Relaxed structures: P-3m1 La2O3(0001) on P21/m PbTi3O7(001)

2 cells of La2O3(0001) on 1 of PbTi3O7(001), with [11-20] along [010]; the film is strained by −3.0% and −3.1% in the plane and +3.9% along its normal. The learned potential PET-MAD placed the film on the substrate, for up to three pairs of terminations. DFT then relaxed up to 6 Å on each side of the interface, with the rest of the substrate held and the rest of the film rigid, and the same atoms of each slab alone.

The interface (12 La, 46 O, 4 Pb and 12 Ti atoms), relaxed in r2SCAN+rVV10:
74
Lattice="3.8079 0 0 0 6.5848 0 0 0 51.84" pbc="T T F"
O 2.854 1.172 6.584
Pb 0.947 2.668 6.836
O 2.854 4.562 7.743
Ti 2.851 6.394 7.79
O 0.948 6.572 8.08
O 0.948 2.515 9.148
O 2.852 0.556 9.606
Ti 0.949 0.778 9.873
Pb 2.853 3.824 9.994
O 0.948 5.472 10.596
O 0.949 1.133 11.768
Ti 0.952 5.727 12.389
O 0.952 3.81 12.677
O 2.856 5.806 12.792
Ti 0.952 2.176 13.357
O 2.856 1.917 13.818
O 0.952 0.093 14.267
Ti 2.856 6.419 14.728
O 0.952 2.789 15.293
O 2.856 4.785 15.408
Ti 2.856 2.868 15.697
O 2.856 0.895 16.321
O 2.856 3.151 17.495
Pb 0.952 4.875 17.745
Ti 2.856 1.275 18.276
O 0.952 1.482 18.564
O 2.856 6.071 18.765
O 0.952 4.048 19.933
O 2.856 2.053 20.135
Ti 0.952 2.26 20.422
Pb 2.856 5.244 20.953
O 0.952 0.384 21.203
O 0.953 2.651 22.366
Ti 0.952 0.642 23.009
O 0.953 5.324 23.313
O 2.857 0.725 23.395
Ti 0.953 3.67 23.936
O 2.857 3.497 24.401
O 0.953 1.627 24.846
Ti 2.858 1.376 25.382
O 0.954 4.284 25.943
Ti 2.857 4.454 26.216
O 2.858 6.33 26.153
O 2.858 2.451 26.821
O 2.857 4.536 28.069
O 0.954 1.041 28.438
La 0.954 3.217 28.723
La 2.858 0.073 28.946
O 2.859 2.335 30.333
O 0.955 5.37 30.414
La 0.955 1.124 31.938
La 2.858 4.383 31.911
O 2.859 0.038 32.598
O 0.955 3.275 32.673
O 0.955 1.103 34.427
O 2.858 4.396 34.427
La 2.86 0.007 35.136
La 0.956 3.3 35.136
O 2.859 2.201 36.692
O 0.955 5.494 36.692
La 0.956 1.104 38.249
La 2.86 4.396 38.249
O 2.861 0.008 38.958
O 0.957 3.3 38.958
O 0.956 1.104 40.726
O 2.86 4.397 40.726
La 2.858 0.006 41.448
La 0.954 3.299 41.448
O 2.864 2.208 43
O 0.96 5.5 43
La 0.956 1.102 44.58
La 2.86 4.395 44.58
O 2.863 0.007 45.286
O 0.959 3.299 45.286

The strained slab of P-3m1 La2O3(0001) alone (12 La and 18 O atoms), relaxed in r2SCAN+rVV10:
30
Lattice="3.8079 0 0 0 6.5848 0 0 0 30.24" pbc="T T F"
O 0.956 1.1 6.542
O 2.86 4.392 6.542
La 2.86 0.004 7.232
La 0.956 3.296 7.232
O 2.861 2.196 8.797
O 0.957 5.489 8.797
La 0.956 1.096 10.35
La 2.86 4.389 10.35
O 2.86 0.001 11.063
O 0.956 3.294 11.063
O 0.956 1.096 12.854
O 2.86 4.389 12.854
La 2.861 0 13.562
La 0.957 3.293 13.562
O 2.861 2.194 15.119
O 0.957 5.487 15.119
La 0.958 1.097 16.676
La 2.862 4.389 16.676
O 2.862 0.001 17.384
O 0.958 3.293 17.384
O 0.958 1.097 19.152
O 2.861 4.389 19.152
La 0.955 3.291 19.875
La 2.859 6.584 19.875
O 2.865 2.201 21.427
O 0.961 5.493 21.427
La 0.958 1.095 23.006
La 2.862 4.388 23.006
O 2.864 0 23.713
O 0.96 3.292 23.713

The interface (12 La, 46 O, 4 Pb and 12 Ti atoms), relaxed in r2SCAN+rVV10:
74
Lattice="3.8079 0 0 0 6.5848 0 0 0 51.84" pbc="T T F"
O 0.955 0.889 6.654
O 0.955 3.872 7.133
Ti 0.956 5.826 7.381
O 2.858 5.766 7.674
Ti 0.956 2.302 7.932
O 2.858 1.983 8.513
O 0.954 6.561 9.14
Ti 2.859 6.417 9.55
O 0.954 2.863 9.931
O 2.86 4.82 10.263
Ti 2.854 2.895 10.397
O 2.855 0.94 11.06
O 2.856 3.151 12.22
Pb 0.952 4.875 12.471
Ti 2.856 1.275 13.002
O 0.952 1.482 13.289
O 2.856 6.071 13.491
O 0.952 4.048 14.659
O 2.856 2.053 14.86
Ti 0.952 2.26 15.148
Pb 2.856 5.244 15.679
O 0.952 0.384 15.929
O 0.952 2.64 17.103
Ti 0.952 0.667 17.727
O 0.952 5.335 18.015
O 2.856 0.746 18.131
Ti 0.952 3.701 18.696
O 2.856 3.442 19.157
O 0.952 1.618 19.605
Ti 2.856 1.359 20.067
O 0.952 4.314 20.631
O 2.856 6.31 20.747
Ti 2.856 4.393 21.035
O 2.855 2.437 21.663
O 2.859 4.675 22.834
Pb 0.952 6.463 22.973
Ti 2.849 2.872 23.648
O 2.859 1.033 24.023
O 0.954 2.965 23.994
O 0.952 5.635 25.083
O 2.856 3.606 25.562
Pb 2.856 0.001 25.981
Ti 0.952 3.626 25.954
O 0.953 2.143 27.006
O 0.953 4.692 27.562
La 2.856 3.425 28.734
La 0.953 0.135 28.879
O 2.858 1.22 29.22
O 2.86 5.333 30.15
O 0.955 2.831 30.322
La 2.86 1.51 31.799
La 0.956 4.668 31.872
O 0.956 0.368 32.386
O 2.86 3.599 32.665
O 2.86 1.428 34.377
O 0.956 4.72 34.377
La 0.957 0.332 35.085
La 2.861 3.624 35.085
O 0.957 2.526 36.642
O 2.861 5.818 36.642
La 2.862 1.428 38.199
La 0.958 4.721 38.199
O 0.958 0.332 38.908
O 2.862 3.625 38.908
O 2.861 1.429 40.676
O 0.957 4.721 40.676
La 0.955 0.331 41.398
La 2.859 3.623 41.398
O 0.961 2.533 42.95
O 2.865 5.825 42.95
La 2.862 1.427 44.53
La 0.958 4.719 44.53
O 0.96 0.331 45.236
O 2.864 3.624 45.236
